Relaxed crystal structures

BiCd2O2(AsO4) (Cmc21), relaxed in r2SCAN+rVV10:
{"group": "Cmc2_1", "cell": {"a": 8.594, "b": 11.496, "c": 5.609}, "sites": [["Bi", "4a", 0, 0.096, 0], ["Cd", "8b", 0.2024, 0.389, 0.0065], ["As", "4a", 0, 0.333, 0.5224], ["O", "4a", 0, 0.3002, 0.2261], ["O", "4a", 0, 0.4771, 0.5699], ["O", "8b", 0.1558, 0.0022, 0.2559], ["O", "8b", 0.16, 0.2744, 0.6564]]}
